Relaxed structures: P-3m1 SrZn2As2(10-11) on Fddd SrN6(011)

3 cells of SrZn2As2(10-11) on 2 of SrN6(011), with [1-10-1] along [21-1]; the film is strained by +1.1% and −3.1% in the plane and +0.6% along its normal. The learned potential PET-MAD placed the film on the substrate, for up to three pairs of terminations. DFT then relaxed up to 6 Å on each side of the interface, with the rest of the substrate held and the rest of the film rigid, and the same atoms of each slab alone.

The interface (42 As, 120 N, 41 Sr and 42 Zn atoms), relaxed in r2SCAN+rVV10:
245
Lattice="6.1049 8.1949 0 -6.1049 8.1949 0 0 0 56" pbc="T T F"
N 0.572 3.419 6.807
N -5.153 7.518 6.819
N 0.952 7.518 6.819
N 0.572 11.614 6.807
N 1.555 2.915 7.158
N -0.029 7.008 7.167
N 1.555 11.11 7.158
N -0.029 15.203 7.167
N -1.042 6.509 7.53
N -3.537 10.616 7.526
N 2.568 10.616 7.526
N -1.042 14.704 7.53
Sr -1.511 3.967 8.296
Sr -3.07 8.065 8.294
Sr 3.035 8.065 8.294
Sr -1.511 12.162 8.296
N -0.912 1.387 8.785
N -3.673 5.483 8.78
N 2.432 5.483 8.78
N -0.912 9.582 8.785
N -0.002 0.883 9.314
N 1.526 4.977 9.313
N -0.002 9.078 9.314
N 1.526 13.171 9.313
N 0.618 4.448 9.831
N -5.196 8.552 9.829
N 0.909 8.552 9.829
N 0.618 12.643 9.831
N -2.163 3.553 10.844
N -2.418 7.644 10.841
N 3.687 7.644 10.841
N -2.163 11.748 10.844
N -1.528 7.102 11.371
N 4.577 7.102 11.371
N -3.052 11.203 11.373
N 3.053 11.203 11.373
N -0.638 6.588 11.93
N -3.941 10.685 11.93
N 2.164 10.685 11.93
N -0.638 14.783 11.93
Sr 0 4.051 12.395
Sr -4.579 8.148 12.395
Sr 1.526 8.148 12.395
Sr 0 12.246 12.395
N -0.638 1.514 12.86
N -3.941 5.611 12.86
N 2.164 5.611 12.86
N -0.638 9.709 12.86
N -3.052 5.079 13.419
N 3.052 5.079 13.419
N -1.526 9.176 13.419
N 4.579 9.176 13.419
N -2.164 4.522 13.954
N -2.415 8.62 13.954
N 3.69 8.62 13.954
N -2.164 12.717 13.954
N 0.638 3.595 14.934
N -5.216 7.692 14.934
N 0.889 7.692 14.934
N 0.638 11.79 14.934
N 1.526 3.038 15.468
N 0 7.136 15.468
N 1.526 11.233 15.468
N 0 15.331 15.468
N -0.889 6.603 16.027
N -3.69 10.701 16.027
N 2.415 10.701 16.027
N -0.889 14.798 16.027
Sr -1.526 4.066 16.492
Sr -3.052 8.164 16.492
Sr 3.053 8.164 16.492
Sr -1.526 12.261 16.492
N -0.889 1.529 16.958
N -3.69 5.627 16.958
N 2.415 5.627 16.958
N -0.889 9.724 16.958
N 0 0.997 17.516
N 1.526 5.094 17.516
N 0 9.192 17.516
N 1.526 13.289 17.516
N 0.638 4.538 18.051
N -5.216 8.635 18.051
N 0.889 8.635 18.051
N 0.638 12.732 18.051
N -2.164 3.611 19.031
N -2.415 7.708 19.031
N 3.69 7.708 19.031
N -2.164 11.806 19.031
N -1.526 7.152 19.566
N 4.579 7.151 19.566
N -3.052 11.249 19.566
N 3.052 11.249 19.566
N -0.638 6.619 20.124
N -3.941 10.716 20.124
N 2.164 10.716 20.124
N -0.638 14.814 20.124
Sr 0 4.082 20.59
Sr -4.579 8.179 20.59
Sr 1.526 8.179 20.59
Sr 0 12.277 20.59
N 2.196 5.63 20.986
N -3.948 5.651 21.024
N -0.648 1.552 21.089
N -0.632 9.731 21.097
N -3.057 5.124 21.57
N 3.059 5.126 21.595
N -1.537 9.218 21.64
N 4.583 9.195 21.644
N -2.167 4.572 22.091
N 3.712 8.621 22.173
N -2.441 8.686 22.158
N -2.178 12.791 22.179
N 0.643 3.737 23.142
N 1.001 7.57 23.141
N -5.232 7.734 23.137
N 0.629 11.84 23.131
N 0.031 7.123 23.628
N 1.549 11.277 23.593
N 1.526 3.172 23.674
N -0.015 15.384 23.672
N -0.933 6.685 24.124
N 2.47 10.739 24.07
N -3.7 10.823 24.216
N -0.901 14.859 24.232
Sr -1.545 4.11 24.579
Sr -3.042 8.237 24.729
Sr -1.507 12.316 24.708
Sr 3.066 8.183 24.754
N -3.599 5.66 25.097
N -1.068 9.835 25.207
N -1.008 1.631 25.296
N -0.034 9.379 25.568
N 1.571 13.382 25.628
N -0.015 1.142 25.688
N 2.554 5.566 25.767
N 0.953 8.913 25.947
N 1.439 5.225 25.976
N -5.154 8.83 26.1
N 0.355 4.888 26.232
N 0.658 12.896 26.172
Zn -4.936 8.645 28.302
As -2.905 7.321 28.513
As 5.224 7.368 28.634
Zn -0.884 8.601 28.591
Zn 3.199 8.631 28.625
Sr -0.812 5.088 28.813
As 1.169 7.386 28.792
Sr 1.121 13.247 28.82
Sr 3.181 5.125 28.873
As -0.916 10.966 29.021
As 3.22 11 28.981
As 1.187 2.769 29.061
Zn -0.842 1.661 29.947
Zn 1.159 9.886 29.948
Zn -2.93 9.846 29.974
Zn -2.905 6.941 31.086
Zn -0.875 15.144 31.146
Zn 1.169 6.928 31.237
As -0.884 5.71 31.92
As 3.212 5.701 31.944
As 1.168 13.918 31.899
Sr 3.2 11.591 32.144
Sr 1.161 3.384 32.162
Sr -0.868 11.58 32.157
As -2.906 9.207 32.372
As 5.23 9.233 32.375
As 1.166 9.257 32.388
Zn -4.942 7.99 33.13
Zn -0.872 7.99 33.13
Zn 3.198 7.99 33.13
Zn -0.867 5.301 34.425
Zn 3.203 5.301 34.425
Zn 1.168 13.496 34.425
As -2.901 4.059 35.192
As 1.169 4.059 35.192
As -0.866 12.253 35.192
Sr -0.869 1.725 35.411
Sr -2.904 9.92 35.411
Sr 1.166 9.92 35.411
As -4.941 7.583 35.633
As -0.871 7.583 35.633
As 3.199 7.583 35.633
Zn -2.907 6.34 36.4
Zn 1.163 6.34 36.4
Zn -0.872 14.535 36.4
Zn 1.168 3.651 37.695
Zn -0.867 11.846 37.695
Zn 3.203 11.846 37.695
As -0.866 2.408 38.463
As -2.901 10.603 38.463
As 1.169 10.603 38.463
Sr -4.938 8.27 38.681
Sr -0.868 8.27 38.681
Sr 3.201 8.27 38.681
As -2.906 5.932 38.904
As 1.164 5.932 38.904
As -0.871 14.127 38.904
Zn -0.872 4.69 39.671
Zn 3.198 4.69 39.671
Zn 1.163 12.884 39.671
Zn -0.867 2.001 40.966
Zn -2.902 10.195 40.966
Zn 1.168 10.195 40.966
As -4.936 8.953 41.733
As -0.866 8.952 41.733
As 3.204 8.953 41.733
Sr -2.904 6.619 41.952
Sr 1.167 6.619 41.952
Sr -0.869 14.814 41.952
As -0.871 4.282 42.175
As -2.906 12.477 42.175
As 1.164 12.477 42.175
Zn 1.163 3.039 42.941
Zn -0.872 11.234 42.941
Zn 3.198 11.234 42.941
Zn -4.937 8.545 44.236
Zn -0.867 8.545 44.236
Zn 3.203 8.545 44.236
As -2.904 7.292 44.961
As 1.166 7.292 44.961
As 5.236 7.292 44.961
Sr -0.872 4.952 45.202
Sr 3.198 4.952 45.202
Sr 1.163 13.146 45.202
As 1.164 2.625 45.455
As -0.871 10.82 45.455
As 3.199 10.82 45.455
Zn -0.87 1.369 46.209
Zn -2.905 9.564 46.209
Zn 1.165 9.564 46.209
Zn -2.905 6.687 47.373
Zn 1.165 6.687 47.373
Zn -0.87 14.882 47.373
As -0.871 5.561 48.325
As 3.199 5.561 48.325
As 1.164 13.756 48.325
Sr 1.162 3.26 48.52
Sr -0.873 11.454 48.52
Sr 3.197 11.454 48.52
As -2.906 9.168 48.73
As 1.164 9.168 48.73
As 5.233 9.168 48.73
Zn -4.941 7.9 48.876
Zn -0.871 7.9 48.876
Zn 3.199 7.9 48.876

The strained slab of P-3m1 SrZn2As2(10-11) alone (42 As, 21 Sr and 42 Zn atoms), relaxed in r2SCAN+rVV10:
105
Lattice="6.1049 8.1949 0 -6.1049 8.1949 0 0 0 33.6" pbc="T T F"
Zn -4.937 8.587 6.64
Zn -0.867 8.587 6.64
Zn 3.203 8.587 6.64
As -2.902 7.32 6.744
As 1.167 7.32 6.744
As 5.237 7.32 6.744
Sr -0.868 5.052 6.978
Sr 3.202 5.052 6.978
Sr 1.167 13.246 6.978
As 1.167 2.74 7.155
As -0.868 10.935 7.155
As 3.202 10.935 7.155
Zn -0.868 1.634 8.093
Zn -2.903 9.829 8.093
Zn 1.167 9.829 8.093
Zn -2.902 6.913 9.256
Zn 1.168 6.913 9.256
Zn -0.867 15.108 9.256
As -0.867 5.678 10.036
As 3.203 5.678 10.036
As 1.168 13.873 10.036
Sr 1.168 3.353 10.279
Sr -0.867 11.548 10.279
Sr 3.203 11.548 10.279
As -2.903 9.194 10.504
As 1.167 9.194 10.504
As 5.237 9.194 10.504
Zn -4.939 7.953 11.247
Zn -0.869 7.953 11.247
Zn 3.201 7.953 11.247
Zn -0.863 5.264 12.541
Zn 3.206 5.264 12.541
Zn 1.172 13.459 12.541
As -2.897 4.021 13.309
As 1.173 4.021 13.309
As -0.862 12.216 13.309
Sr -0.865 1.688 13.528
Sr -2.9 9.883 13.528
Sr 1.17 9.883 13.528
As -4.937 7.545 13.75
As -0.867 7.545 13.75
As 3.203 7.545 13.75
Zn -2.904 6.303 14.517
Zn 1.166 6.303 14.517
Zn -0.869 14.498 14.517
Zn 1.171 3.613 15.812
Zn -0.864 11.808 15.812
Zn 3.206 11.808 15.812
As -0.863 2.37 16.58
As -2.897 10.565 16.58
As 1.172 10.565 16.58
Sr -4.935 8.232 16.798
Sr -0.865 8.232 16.798
Sr 3.205 8.232 16.798
As -2.902 5.895 17.021
As 1.168 5.895 17.021
As -0.867 14.09 17.021
Zn -0.869 4.652 17.788
Zn 3.201 4.652 17.788
Zn 1.166 12.847 17.788
Zn -0.864 1.963 19.082
Zn -2.899 10.158 19.082
Zn 1.172 10.158 19.082
As -4.933 8.915 19.85
As -0.863 8.915 19.85
As 3.207 8.915 19.85
Sr -2.9 6.582 20.069
Sr 1.17 6.582 20.069
Sr -0.865 14.777 20.069
As -0.867 4.245 20.291
As -2.902 12.439 20.291
As 1.168 12.439 20.291
Zn 1.166 3.002 21.058
Zn -0.869 11.197 21.058
Zn 3.201 11.197 21.058
Zn -4.934 8.507 22.353
Zn -0.864 8.507 22.353
Zn 3.206 8.507 22.353
As -2.9 7.255 23.078
As 1.17 7.255 23.078
As 5.24 7.254 23.078
Sr -0.869 4.914 23.318
Sr 3.201 4.914 23.318
Sr 1.166 13.109 23.318
As 1.167 2.588 23.572
As -0.868 10.782 23.572
As 3.202 10.782 23.572
Zn -0.866 1.332 24.326
Zn -2.901 9.527 24.326
Zn 1.169 9.527 24.326
Zn -2.902 6.649 25.489
Zn 1.168 6.649 25.489
Zn -0.867 14.844 25.489
As -0.868 5.524 26.442
As 3.202 5.524 26.442
As 1.167 13.719 26.442
Sr 1.165 3.222 26.637
Sr -0.87 11.417 26.637
Sr 3.201 11.417 26.637
As -2.903 9.131 26.847
As 1.167 9.131 26.847
As 5.237 9.131 26.847
Zn -4.937 7.862 26.993
Zn -0.867 7.862 26.993
Zn 3.203 7.862 26.993
